Relaxed structures from a DFT study of an adlayer of Me-amd on Ni(111)

They can include metastable forms and reference structures, such as a clean host or a free molecule. Learned potentials proposed many of the starting structures, and made any amorphous part.

A slab (C20H45N10Ni100, net moment 63.6 μB), relaxed in rev-vdW-DF2 with the first 50 atoms held:
175
Lattice="12.3637 0 0 -6.1818 10.7072 0 0 0 25" pbc="T T F"
Ni 0 0 6
Ni 2.473 0 6
Ni 4.946 0 6
Ni 7.418 0 6
Ni 9.891 0 6
Ni -1.236 2.141 6
Ni 1.236 2.141 6
Ni 3.709 2.141 6
Ni 6.182 2.141 6
Ni 8.655 2.141 6
Ni -2.473 4.283 6
Ni 0 4.283 6
Ni 2.473 4.283 6
Ni 4.946 4.283 6
Ni 7.418 4.283 6
Ni -3.709 6.424 6
Ni -1.236 6.424 6
Ni 1.236 6.424 6
Ni 3.709 6.424 6
Ni 6.182 6.424 6
Ni -4.946 8.566 6
Ni -2.473 8.566 6
Ni 0 8.566 6
Ni 2.473 8.566 6
Ni 4.946 8.566 6
Ni 0 1.428 8.019
Ni 2.473 1.428 8.019
Ni 4.946 1.428 8.019
Ni 7.418 1.428 8.019
Ni 9.891 1.428 8.019
Ni -1.236 3.569 8.019
Ni 1.236 3.569 8.019
Ni 3.709 3.569 8.019
Ni 6.182 3.569 8.019
Ni 8.655 3.569 8.019
Ni -2.473 5.71 8.019
Ni 0 5.71 8.019
Ni 2.473 5.71 8.019
Ni 4.946 5.71 8.019
Ni 7.418 5.71 8.019
Ni -3.709 7.852 8.019
Ni -1.236 7.852 8.019
Ni 1.236 7.852 8.019
Ni 3.709 7.852 8.019
Ni 6.182 7.852 8.019
Ni -4.946 9.993 8.019
Ni -2.473 9.993 8.019
Ni 0 9.993 8.019
Ni 2.473 9.993 8.019
Ni 4.946 9.993 8.019
Ni 1.218 0.702 10.019
Ni 6.172 0.705 10.018
Ni 8.675 0.709 10.014
Ni -0.011 2.847 10.024
Ni 2.484 2.847 10.037
Ni 4.923 2.841 10.027
Ni 7.417 2.875 10.038
Ni 9.908 2.85 10.028
Ni -1.242 4.998 9.994
Ni 1.238 5.012 10.024
Ni 3.719 5.013 10.014
Ni 6.199 4.99 10.033
Ni -2.498 7.132 10.038
Ni 0.009 7.129 10.025
Ni 7.422 7.136 10.034
Ni -3.72 9.282 9.994
Ni -1.239 9.3 10.032
Ni 1.247 9.269 9.991
Ni 3.722 0.721 10.057
Ni 11.118 0.715 10.111
Ni 8.634 5.007 10.069
Ni 2.475 7.126 10.064
Ni 4.927 7.154 10.104
Ni 3.722 9.276 10.064
Ni 6.148 9.294 10.105
Ni 4.966 4.245 11.948
Ni 1.225 10.697 11.936
Ni 6.191 2.122 11.962
Ni 8.655 2.142 11.956
Ni 1.241 2.158 11.963
Ni -2.467 4.304 11.966
Ni 0.004 4.301 11.969
Ni 2.466 4.279 11.961
Ni -1.254 6.43 11.966
Ni 6.203 6.413 11.978
Ni -4.928 8.557 11.978
Ni -2.467 8.575 11.972
Ni -0.006 8.565 11.957
Ni 2.451 8.553 11.991
Ni -3.694 10.691 11.954
Ni 3.685 10.679 12.119
Ni 0.044 0.048 12.174
Ni 3.694 2.13 12.196
Ni -1.234 2.206 12.165
Ni 7.432 4.255 12.229
Ni -3.701 6.441 12.229
Ni 1.192 6.434 12.164
Ni 3.698 6.369 12.16
Ni -1.212 10.692 12.196
Ni 4.97 8.53 12.272
N 3.464 5.801 14
N 3.334 10.428 13.983
N 5.042 0.134 14.123
N 0.312 0.434 14.057
H 8.905 1.697 14.111
N 3.585 1.933 14.119
N -1.003 2.332 14.075
H 4.603 4.037 14.098
N 1.254 6.414 14.084
H 2 3.304 14.195
H -1.889 4.224 14.174
N 7.553 4.286 14.173
N 8.626 6.344 14.164
H -0.74 6.968 14.197
N 4.774 8.642 14.208
H 0.205 9.248 14.241
H 6.519 2.473 14.273
H 5.525 5.534 14.263
H -2.807 8.208 14.277
H -5.028 9.251 14.288
H -3.876 10.579 14.421
H 7.614 0.543 14.463
C 4.58 5.058 14.534
C 8.689 0.731 14.602
H 6.347 7.338 14.614
C -0.335 1.379 14.736
C 2.359 6.021 14.715
C 3.882 9.479 14.738
C -4.903 10.267 14.685
C 4.307 1.028 14.788
C 8.098 5.311 14.832
C 2.615 2.704 14.888
C -1.587 3.41 14.855
C 0.06 6.639 14.875
C -0.458 9.824 14.907
C 6.949 3.217 14.96
C -3.191 7.434 14.96
C 5.542 7.85 15.155
H 9.878 3.103 15.422
H -0.285 5.723 15.384
H -1.172 9.124 15.369
H 1.94 2.046 15.451
H 7.681 2.703 15.605
H 3.088 3.391 15.606
H 6.137 3.572 15.617
H -0.867 3.834 15.578
H 4.563 4.934 15.631
H -2.36 7.107 15.611
H 0.195 7.42 15.645
H -3.949 7.905 15.613
H 8.892 0.863 15.68
H 4.939 7.089 15.672
H 0.165 10.241 15.72
H -4.966 10.217 15.786
H 6.002 8.479 15.938
C 2.298 5.85 16.218
C 3.47 9.342 16.192
C 4.302 0.98 16.301
C -0.373 1.409 16.251
C 8.128 5.346 16.345
H 2.397 9.544 16.305
H 1.631 5.016 16.492
H 10.957 1.576 16.589
H 3.663 8.33 16.56
H 3.902 0.018 16.662
H -0.015 0.478 16.702
H 5.331 1.061 16.686
H 3.712 1.784 16.749
H 0.227 2.236 16.664
H 9.159 5.483 16.708
H 3.276 5.669 16.675
H 7.543 6.202 16.722
H 1.876 6.755 16.678
H 7.728 4.437 16.8
H 4.013 10.039 16.851

A slab (C20H45N10Ni100, net moment 63.5 μB), relaxed in rev-vdW-DF2 with the first 50 atoms held:
175
Lattice="12.3637 0 0 -6.1818 10.7072 0 0 0 25" pbc="T T F"
Ni 0 0 6
Ni 2.473 0 6
Ni 4.946 0 6
Ni 7.418 0 6
Ni 9.891 0 6
Ni -1.236 2.141 6
Ni 1.236 2.141 6
Ni 3.709 2.141 6
Ni 6.182 2.141 6
Ni 8.655 2.141 6
Ni -2.473 4.283 6
Ni 0 4.283 6
Ni 2.473 4.283 6
Ni 4.946 4.283 6
Ni 7.418 4.283 6
Ni -3.709 6.424 6
Ni -1.236 6.424 6
Ni 1.236 6.424 6
Ni 3.709 6.424 6
Ni 6.182 6.424 6
Ni -4.946 8.566 6
Ni -2.473 8.566 6
Ni 0 8.566 6
Ni 2.473 8.566 6
Ni 4.946 8.566 6
Ni 0 1.428 8.019
Ni 2.473 1.428 8.019
Ni 4.946 1.428 8.019
Ni 7.418 1.428 8.019
Ni 9.891 1.428 8.019
Ni -1.236 3.569 8.019
Ni 1.236 3.569 8.019
Ni 3.709 3.569 8.019
Ni 6.182 3.569 8.019
Ni 8.655 3.569 8.019
Ni -2.473 5.71 8.019
Ni 0 5.71 8.019
Ni 2.473 5.71 8.019
Ni 4.946 5.71 8.019
Ni 7.418 5.71 8.019
Ni -3.709 7.852 8.019
Ni -1.236 7.852 8.019
Ni 1.236 7.852 8.019
Ni 3.709 7.852 8.019
Ni 6.182 7.852 8.019
Ni -4.946 9.993 8.019
Ni -2.473 9.993 8.019
Ni 0 9.993 8.019
Ni 2.473 9.993 8.019
Ni 4.946 9.993 8.019
Ni 1.224 0.709 9.996
Ni 3.729 0.728 10.044
Ni 6.167 0.71 10.011
Ni 8.662 0.718 10.017
Ni -0.009 2.847 10.019
Ni 2.5 2.848 10.028
Ni 4.938 2.855 10.02
Ni -1.249 4.988 9.995
Ni 1.239 5.009 10.019
Ni 3.721 5.019 10.016
Ni 6.208 5 10.04
Ni -2.497 7.129 10.026
Ni 0.007 7.118 10.03
Ni -3.731 9.275 10.007
Ni -1.245 9.299 10.03
Ni 1.234 9.266 9.979
Ni 11.14 0.714 10.091
Ni 9.895 2.841 10.054
Ni 7.442 2.87 10.077
Ni 8.641 5.005 10.071
Ni 2.471 7.119 10.055
Ni 4.921 7.157 10.095
Ni 7.424 7.161 10.089
Ni 3.713 9.298 10.077
Ni 6.159 9.271 10.073
Ni 2.506 0.028 11.912
Ni 1.257 2.155 11.947
Ni -2.484 8.558 11.948
Ni 1.181 10.657 11.922
Ni 6.173 2.133 11.951
Ni -2.46 4.282 11.987
Ni 0.004 4.3 11.955
Ni 2.461 4.268 11.954
Ni 4.952 4.272 11.952
Ni -1.265 6.414 11.966
Ni 6.169 6.432 11.991
Ni -0.029 8.536 11.96
Ni 2.413 8.547 11.96
Ni 9.848 0.03 12.11
Ni 8.642 2.091 12.1
Ni -1.17 2.179 12.141
Ni 7.375 8.596 12.147
Ni -6.146 10.706 12.09
Ni 3.722 2.164 12.206
Ni 7.422 4.253 12.213
Ni 1.188 6.412 12.193
Ni 3.673 6.375 12.163
Ni 8.644 6.436 12.19
Ni 4.837 8.578 12.211
Ni -1.232 10.683 12.187
N 9.141 1.012 13.814
N -5.429 9.779 13.8
H 1.589 10.127 13.836
H -3.451 10.511 13.772
N 4.958 0.06 14.131
N 3.825 2.074 14.139
N 11.079 2.214 14.055
N 7.553 4.296 14.148
N 3.565 6.085 14.069
N 1.271 6.275 14.117
N 8.649 6.327 14.111
N 4.821 8.937 14.137
H -0.805 6.408 14.233
H -2.85 8.21 14.183
H -0.483 8.83 14.223
H 6.283 2.665 14.264
H 0.371 3.459 14.259
H 2.54 3.699 14.262
H 5.263 4.9 14.281
C 8.001 0.34 14.422
H 7.103 0.955 14.426
H 5.565 6.636 14.392
C -4.329 10.484 14.446
H 2.813 8.474 14.486
C 10.033 1.645 14.623
C 5.916 9.456 14.645
H 1.58 0.81 14.705
C 4.853 5.839 14.677
C 4.437 1.091 14.8
C 8.128 5.308 14.794
C 2.429 6.091 14.762
C -0.37 2.958 14.898
C 3.124 3.06 14.937
C 6.878 3.288 14.945
C 0.06 6.369 14.914
C -3.209 7.442 14.882
C -0.764 9.636 14.917
C 3.713 8.731 15.055
H -3.956 9.97 15.348
H 2.006 10.69 15.444
H 7.574 2.64 15.496
H -0.897 3.728 15.487
H 3.807 3.707 15.512
H -2.368 7.167 15.542
H 0.043 7.275 15.547
H -3.995 7.896 15.514
H 0.174 2.305 15.608
H -0.088 5.504 15.583
H -1.552 9.251 15.588
H 3.512 9.642 15.635
H 0.112 9.853 15.553
H 2.422 2.594 15.656
H 6.175 3.719 15.681
H 4.846 5.773 15.78
H 3.921 7.927 15.776
C 9.867 1.762 16.12
C 6.092 9.693 16.128
H 0.202 0.026 16.335
C 4.522 1.118 16.312
C 8.183 5.342 16.308
C 2.37 5.931 16.266
H 9.77 2.823 16.4
H 8.994 1.233 16.512
H 1.764 5.051 16.536
H 6.905 9.057 16.516
H 10.76 1.384 16.641
H 5.465 0.674 16.659
H 4.463 2.139 16.704
H -3.17 5.607 16.653
H 3.351 5.814 16.734
H 7.501 6.112 16.706
H 1.88 6.806 16.721
H 5.192 9.464 16.703
H 3.702 0.537 16.771
H 7.908 4.386 16.761

A slab (C20H45N10Ni100, net moment 63.6 μB), relaxed in rev-vdW-DF2 with the first 50 atoms held:
175
Lattice="12.3637 0 0 -6.1818 10.7072 0 0 0 25" pbc="T T F"
Ni 0 0 6
Ni 2.473 0 6
Ni 4.946 0 6
Ni 7.418 0 6
Ni 9.891 0 6
Ni -1.236 2.141 6
Ni 1.236 2.141 6
Ni 3.709 2.141 6
Ni 6.182 2.141 6
Ni 8.655 2.141 6
Ni -2.473 4.283 6
Ni 0 4.283 6
Ni 2.473 4.283 6
Ni 4.946 4.283 6
Ni 7.418 4.283 6
Ni -3.709 6.424 6
Ni -1.236 6.424 6
Ni 1.236 6.424 6
Ni 3.709 6.424 6
Ni 6.182 6.424 6
Ni -4.946 8.566 6
Ni -2.473 8.566 6
Ni 0 8.566 6
Ni 2.473 8.566 6
Ni 4.946 8.566 6
Ni 0 1.428 8.019
Ni 2.473 1.428 8.019
Ni 4.946 1.428 8.019
Ni 7.418 1.428 8.019
Ni 9.891 1.428 8.019
Ni -1.236 3.569 8.019
Ni 1.236 3.569 8.019
Ni 3.709 3.569 8.019
Ni 6.182 3.569 8.019
Ni 8.655 3.569 8.019
Ni -2.473 5.71 8.019
Ni 0 5.71 8.019
Ni 2.473 5.71 8.019
Ni 4.946 5.71 8.019
Ni 7.418 5.71 8.019
Ni -3.709 7.852 8.019
Ni -1.236 7.852 8.019
Ni 1.236 7.852 8.019
Ni 3.709 7.852 8.019
Ni 6.182 7.852 8.019
Ni -4.946 9.993 8.019
Ni -2.473 9.993 8.019
Ni 0 9.993 8.019
Ni 2.473 9.993 8.019
Ni 4.946 9.993 8.019
Ni 6.171 0.693 10.03
Ni 8.675 0.704 10.026
Ni 4.945 2.842 9.978
Ni 7.424 2.875 10.03
Ni 9.91 2.85 10.007
Ni -1.227 4.992 9.997
Ni 3.698 5.001 10.017
Ni 6.194 4.993 10.011
Ni 8.632 5.011 10.043
Ni -2.503 7.131 10.028
Ni 0.005 7.13 10.019
Ni 7.423 7.137 10.02
Ni -3.725 9.301 10.016
Ni -1.243 9.291 10.02
Ni 1.246 9.27 9.995
Ni 6.152 9.283 10.04
Ni 1.257 0.733 10.096
Ni 3.707 0.694 10.055
Ni 11.118 0.737 10.088
Ni 0.02 2.847 10.073
Ni 2.466 2.874 10.077
Ni 1.22 4.996 10.09
Ni 2.465 7.124 10.054
Ni 4.917 7.152 10.076
Ni 3.719 9.288 10.071
Ni 8.657 2.133 11.948
Ni 4.992 4.234 11.921
Ni 9.85 4.31 11.911
Ni -1.266 6.437 11.947
Ni 0.003 0.007 11.991
Ni 3.761 2.122 11.96
Ni 6.202 2.111 11.959
Ni 6.181 6.416 11.951
Ni -2.47 8.551 11.954
Ni -0.012 8.582 11.955
Ni 2.453 8.565 11.988
Ni 7.403 8.556 11.952
Ni 1.256 10.696 11.966
Ni -1.2 2.172 12.146
Ni -0.042 4.282 12.092
Ni 2.508 4.313 12.11
Ni 3.714 6.375 12.102
Ni 1.162 6.463 12.14
Ni 9.894 0.013 12.188
Ni 1.339 2.155 12.21
Ni 7.405 4.259 12.187
Ni 8.632 6.447 12.205
Ni 4.934 8.536 12.215
Ni -3.682 10.657 12.163
Ni -1.197 10.694 12.194
N -0.758 3.357 13.799
H 4.588 3.703 13.835
H 9.628 4.09 13.77
N 3.214 5.293 13.813
N 1.354 2.51 14.137
N 7.398 4.34 14.131
N 8.529 6.356 14.138
N 1.276 6.496 14.056
N 4.798 8.58 14.149
N -3.575 10.365 14.069
N -1.281 10.557 14.118
N 3.705 10.612 14.109
H 9.031 1.793 14.179
H 6.669 2.399 14.219
H 0.794 10.69 14.236
H 6.073 6.952 14.271
H -0.38 7.739 14.26
H -2.55 7.981 14.266
H -5.274 9.18 14.282
H 0.606 0.209 14.388
C -1.859 4.062 14.444
C 4.355 4.622 14.422
H 5.252 5.239 14.429
H 3.361 2.048 14.486
C 0.259 3.029 14.645
C 2.322 5.926 14.623
H -1.585 5.095 14.705
C -4.864 10.119 14.676
C 7.919 5.372 14.799
C 4.221 9.592 14.794
C -2.44 10.371 14.762
C 9.382 1.021 14.878
C 6.94 3.206 14.915
C 0.362 7.238 14.899
C -3.135 7.341 14.939
C 5.472 7.573 14.949
C -0.071 10.651 14.917
C 2.462 2.304 15.056
H 10.131 3.547 15.346
H 4.167 4.262 15.443
H 8.536 0.75 15.534
H 10.166 1.47 15.515
H 6.056 3.418 15.543
H 4.775 6.923 15.497
H -3.821 7.986 15.512
H 0.888 8.01 15.487
H 6.126 0.849 15.55
H 7.725 2.827 15.592
H 2.662 3.214 15.637
H -0.18 6.585 15.61
H 0.076 9.786 15.585
H -2.436 6.874 15.66
H 6.168 8.008 15.689
H 2.254 1.498 15.775
H -4.858 10.057 15.779
C 0.081 3.262 16.128
C 2.486 6.038 16.121
H -0.21 4.302 16.339
C 7.843 5.407 16.311
C 4.158 9.623 16.307
C -2.382 10.209 16.266
H 2.575 7.099 16.404
H -0.733 2.626 16.514
H 3.362 5.514 16.511
H -1.776 9.329 16.535
H 1.596 5.653 16.64
H 3.149 9.9 16.648
H 4.289 0.376 16.723
H 0.98 3.031 16.704
H 6.952 4.881 16.677
H 7.809 6.436 16.686
H -3.363 10.09 16.733
H 4.849 10.384 16.711
H 8.723 4.92 16.769
H 4.419 8.662 16.759

A slab (C24H54N12Ni100, net moment 63.7 μB), relaxed in rev-vdW-DF2 with the first 50 atoms held:
190
Lattice="12.3637 0 0 -6.1818 10.7072 0 0 0 25" pbc="T T F"
Ni 0 0 6
Ni 2.473 0 6
Ni 4.946 0 6
Ni 7.418 0 6
Ni 9.891 0 6
Ni -1.236 2.141 6
Ni 1.236 2.141 6
Ni 3.709 2.141 6
Ni 6.182 2.141 6
Ni 8.655 2.141 6
Ni -2.473 4.283 6
Ni 0 4.283 6
Ni 2.473 4.283 6
Ni 4.946 4.283 6
Ni 7.418 4.283 6
Ni -3.709 6.424 6
Ni -1.236 6.424 6
Ni 1.236 6.424 6
Ni 3.709 6.424 6
Ni 6.182 6.424 6
Ni -4.946 8.566 6
Ni -2.473 8.566 6
Ni 0 8.566 6
Ni 2.473 8.566 6
Ni 4.946 8.566 6
Ni 0 1.428 8.019
Ni 2.473 1.428 8.019
Ni 4.946 1.428 8.019
Ni 7.418 1.428 8.019
Ni 9.891 1.428 8.019
Ni -1.236 3.569 8.019
Ni 1.236 3.569 8.019
Ni 3.709 3.569 8.019
Ni 6.182 3.569 8.019
Ni 8.655 3.569 8.019
Ni -2.473 5.71 8.019
Ni 0 5.71 8.019
Ni 2.473 5.71 8.019
Ni 4.946 5.71 8.019
Ni 7.418 5.71 8.019
Ni -3.709 7.852 8.019
Ni -1.236 7.852 8.019
Ni 1.236 7.852 8.019
Ni 3.709 7.852 8.019
Ni 6.182 7.852 8.019
Ni -4.946 9.993 8.019
Ni -2.473 9.993 8.019
Ni 0 9.993 8.019
Ni 2.473 9.993 8.019
Ni 4.946 9.993 8.019
Ni 8.654 0.748 10.007
Ni 11.156 0.697 10.008
Ni 2.467 2.835 9.986
Ni 9.899 2.837 10.008
Ni 4.965 2.862 9.987
Ni -1.214 4.999 10.03
Ni 3.693 5.012 9.987
Ni 8.645 4.991 10.031
Ni 0.008 7.135 10.029
Ni 7.407 7.119 10.031
Ni -3.711 9.292 10.032
Ni -1.249 9.3 10.031
Ni 1.248 9.296 10.01
Ni 3.679 9.263 10.008
Ni 6.161 9.282 10.01
Ni 1.249 0.687 10.09
Ni 3.71 0.681 10.056
Ni 6.159 0.75 10.076
Ni 0.04 2.858 10.076
Ni 7.435 2.882 10.091
Ni 1.207 5.012 10.053
Ni 6.209 5.015 10.055
Ni -2.474 7.139 10.093
Ni 2.441 7.14 10.092
Ni 4.926 7.102 10.078
Ni 7.443 0.041 11.949
Ni 9.889 0 11.927
Ni 11.148 2.1 11.948
Ni 3.761 2.165 11.902
Ni -2.423 4.24 11.906
Ni 2.463 4.228 11.902
Ni 4.899 4.32 11.902
Ni 7.354 8.546 11.907
Ni 0.011 8.632 11.906
Ni 4.896 8.569 11.949
Ni 1.295 2.074 12.118
Ni 6.21 2.229 12.12
Ni 3.617 6.406 12.124
Ni 8.657 6.382 12.063
Ni -1.202 6.452 12.062
Ni -2.514 8.587 12.063
Ni 5.027 0.07 12.207
Ni 8.72 2.12 12.152
Ni 0.019 4.179 12.204
Ni 1.196 6.43 12.24
Ni 6.082 6.462 12.208
Ni 2.458 8.633 12.156
Ni 6.129 10.662 12.155
Ni 7.439 4.313 12.254
Ni -3.695 10.678 12.256
H -2.207 4.541 13.786
N 8.286 5.501 13.836
N -0.244 6.562 13.834
H 7.517 8.209 13.793
H -0.345 8.663 13.789
N -3.08 9.347 13.84
N 1.91 1.301 13.887
H 3.747 2.269 13.866
N 6.574 3.138 13.89
H 2.583 4.189 13.873
H 4.819 4.246 13.87
N 2.666 6.262 13.897
N 8.643 2.193 14.075
N -0.071 4.316 14.148
N 2.442 8.525 14.078
N -6.127 10.694 14.077
N 6.254 6.473 14.154
N -1.222 10.622 14.152
H 10.509 1.366 14.313
H 4.587 9.492 14.32
H 2.223 10.555 14.317
C -2.875 5.066 14.489
C -0.467 7.82 14.49
C -4.058 8.525 14.496
H 6.753 0.806 14.553
C 2.985 1.95 14.597
H -0.198 2.318 14.55
C 5.476 3.745 14.601
C 2.684 5.008 14.606
H 4.59 7.585 14.56
C 1.033 0.638 14.672
C 7.589 2.712 14.672
C -0.185 5.513 14.681
C 7.348 5.974 14.684
C 2.521 7.353 14.677
C -2.2 9.923 14.685
C 9.718 1.79 14.936
H -2.333 5.939 14.874
H -3.572 7.619 14.882
H -1.494 7.853 14.876
C 2.251 9.657 14.94
C 5.351 9.967 14.942
C 5.851 0.532 15.084
C 0.016 3.236 15.082
C 5.278 6.939 15.09
H 2.66 2.832 15.16
H 4.874 3.023 15.164
H 3.607 4.844 15.175
H 3.481 1.292 15.311
H 9.316 4.37 15.321
H 5.798 4.503 15.315
H 1.862 4.908 15.316
H 0.222 8.016 15.322
H -4.573 9.023 15.328
H 5.403 1.426 15.546
H 10.114 2.646 15.494
H 1.014 3.176 15.544
H 5.894 9.197 15.501
H 1.311 9.572 15.495
H 4.727 6.106 15.553
H 9.409 1.05 15.69
H 3.044 9.761 15.696
H 4.866 10.606 15.695
H -0.686 3.33 15.923
H 5.714 7.499 15.93
H -0.061 10.585 15.927
C 1.075 0.689 16.186
C 7.527 2.721 16.187
C -0.315 5.66 16.191
C 7.543 6.009 16.194
C 2.54 7.296 16.191
C -2.262 9.738 16.195
H 8.499 5.595 16.519
H -0.435 6.695 16.518
H -3.098 9.117 16.523
H 0.126 1.104 16.565
H 1.888 1.306 16.577
H 7.644 1.693 16.564
H 6.588 3.117 16.579
H 8.352 3.299 16.63
H -1.192 5.102 16.553
H 2.666 6.284 16.584
H 7.498 7.047 16.558
H 1.628 7.723 16.634
H 3.373 7.91 16.57
H -1.34 9.259 16.557
H -5.02 10.394 16.631
H 0.553 5.236 16.719
H 6.742 5.47 16.722
H -2.329 10.703 16.723

A slab (C24H54N12Ni100, net moment 63.7 μB), relaxed in rev-vdW-DF2 with the first 50 atoms held:
190
Lattice="12.3637 0 0 -6.1818 10.7072 0 0 0 25" pbc="T T F"
Ni 0 0 6
Ni 2.473 0 6
Ni 4.946 0 6
Ni 7.418 0 6
Ni 9.891 0 6
Ni -1.236 2.141 6
Ni 1.236 2.141 6
Ni 3.709 2.141 6
Ni 6.182 2.141 6
Ni 8.655 2.141 6
Ni -2.473 4.283 6
Ni 0 4.283 6
Ni 2.473 4.283 6
Ni 4.946 4.283 6
Ni 7.418 4.283 6
Ni -3.709 6.424 6
Ni -1.236 6.424 6
Ni 1.236 6.424 6
Ni 3.709 6.424 6
Ni 6.182 6.424 6
Ni -4.946 8.566 6
Ni -2.473 8.566 6
Ni 0 8.566 6
Ni 2.473 8.566 6
Ni 4.946 8.566 6
Ni 0 1.428 8.019
Ni 2.473 1.428 8.019
Ni 4.946 1.428 8.019
Ni 7.418 1.428 8.019
Ni 9.891 1.428 8.019
Ni -1.236 3.569 8.019
Ni 1.236 3.569 8.019
Ni 3.709 3.569 8.019
Ni 6.182 3.569 8.019
Ni 8.655 3.569 8.019
Ni -2.473 5.71 8.019
Ni 0 5.71 8.019
Ni 2.473 5.71 8.019
Ni 4.946 5.71 8.019
Ni 7.418 5.71 8.019
Ni -3.709 7.852 8.019
Ni -1.236 7.852 8.019
Ni 1.236 7.852 8.019
Ni 3.709 7.852 8.019
Ni 6.182 7.852 8.019
Ni -4.946 9.993 8.019
Ni -2.473 9.993 8.019
Ni 0 9.993 8.019
Ni 2.473 9.993 8.019
Ni 4.946 9.993 8.019
Ni 1.235 0.673 10.036
Ni 3.705 0.707 9.991
Ni 8.674 0.697 10.031
Ni 6.195 0.754 10.011
Ni -0.013 2.833 9.986
Ni 9.92 2.845 10.048
Ni 2.482 2.868 9.985
Ni 4.98 2.881 10.028
Ni 7.431 2.879 10.036
Ni -1.261 4.999 10.043
Ni 1.264 4.992 10.047
Ni 6.192 5.01 10.01
Ni 4.906 7.138 10.009
Ni -3.707 9.279 10.029
Ni -1.205 9.269 10.025
Ni 1.197 9.267 10.035
Ni 3.676 9.295 10.025
Ni 11.13 0.673 10.112
Ni 3.725 4.996 10.07
Ni 8.651 5.007 10.062
Ni -2.448 7.125 10.051
Ni -0.002 7.14 10.111
Ni 2.445 7.115 10.059
Ni 7.454 7.167 10.058
Ni 6.181 9.291 10.051
Ni 4.99 0.011 11.93
Ni 1.282 2.124 11.881
Ni 3.758 2.133 11.898
Ni 8.64 2.094 11.94
Ni 0.011 4.225 11.9
Ni 6.159 6.517 11.906
Ni -2.42 8.607 11.942
Ni 4.866 8.576 11.927
Ni 2.395 8.572 11.963
Ni 1.207 10.693 11.966
Ni 2.539 0.014 12.072
Ni 6.211 2.147 12.121
Ni 11.129 2.066 12.091
Ni 2.539 4.213 12.104
Ni 9.829 4.227 12.078
Ni 5.005 4.352 12.102
Ni 7.392 4.371 12.09
Ni 3.636 6.445 12.132
Ni -3.654 6.506 12.117
Ni -4.984 8.633 12.109
Ni 1.177 6.434 12.157
Ni -1.21 6.475 12.156
Ni 3.6 10.645 12.297
Ni 6.155 10.697 12.309
Ni -0.004 8.674 12.563
H -0.535 4.062 13.508
H 1.031 2.568 13.781
N 6.205 4.614 13.79
N -0.064 6.149 13.836
H 6.449 6.695 13.751
N -0.618 1.299 13.884
N 9.295 4.184 13.939
H 4.529 0.773 13.996
N 6.35 2.358 14.017
N 3.013 4.078 13.985
N 3.204 6.343 14.015
N -3.13 6.45 13.984
N 6.919 9.406 13.96
N -3.498 10.576 13.96
H 2.94 2.028 14.055
H 9.106 2.122 14.062
H 5.226 8.246 14.059
H 3.232 8.383 14.089
H -2.95 8.481 14.091
N 9.873 0.04 14.276
H 6.662 0.357 14.293
C -0.086 4.769 14.266
C 0.461 2 14.535
C 6.243 5.883 14.477
C 3.937 0.096 14.623
C 6.28 3.538 14.596
H 0.903 4.429 14.572
C 9.288 5.306 14.648
C 3.185 2.856 14.722
C 9.358 2.979 14.701
C 3.112 5.202 14.684
N 0.001 8.314 14.665
H -1.697 9.86 14.702
C -4.459 10 14.657
C 10.906 0.698 14.759
C 3.132 7.545 14.787
C -3.087 7.641 14.773
C 5.919 8.732 14.753
H 1.932 9.794 14.788
C 6.577 1.265 14.903
C 0.007 7.009 14.88
H 1.153 1.325 15.032
H 5.303 6.114 14.991
H 4.216 2.725 15.057
H 10.378 2.835 15.084
H -0.809 4.598 15.075
H 7.074 5.947 15.194
H 0.098 2.722 15.285
H 2.178 7.652 15.311
H -4.026 7.764 15.334
C 2.797 10.228 15.285
H 6.361 7.964 15.409
H 5.338 9.396 15.392
H 7.501 1.407 15.468
H 3.94 7.619 15.538
H -2.257 7.662 15.494
H 3.837 0.543 15.63
H 5.773 1.16 15.65
H 2.533 2.782 15.615
H 8.688 2.975 15.571
H -0.016 10.127 15.74
C 0.01 9.067 15.919
H 3.274 9.461 15.917
H 8.652 0.297 15.991
C 6.258 3.632 16.109
C 3.117 5.144 16.198
C -3.03 5.251 16.166
C -4.385 9.995 16.175
C 11.089 0.818 16.267
C 0.102 6.499 16.312
H 0.219 5.42 16.397
H 5.432 3.028 16.518
H -2.225 4.592 16.525
H 6.142 4.656 16.472
H 0.906 8.866 16.534
H -3.5 9.445 16.525
H 1.902 0.312 16.567
H -0.284 1.172 16.555
H 7.166 3.206 16.558
H 2.231 4.61 16.574
H 3.986 4.582 16.562
H 8.399 4.846 16.572
H -2.89 6.236 16.616
H -0.868 8.832 16.553
H -5.268 9.547 16.64
H 10.348 1.515 16.692
H 3.138 6.133 16.663
H 0.954 6.961 16.828
H 4.739 10.565 16.773
H -0.79 6.786 16.889
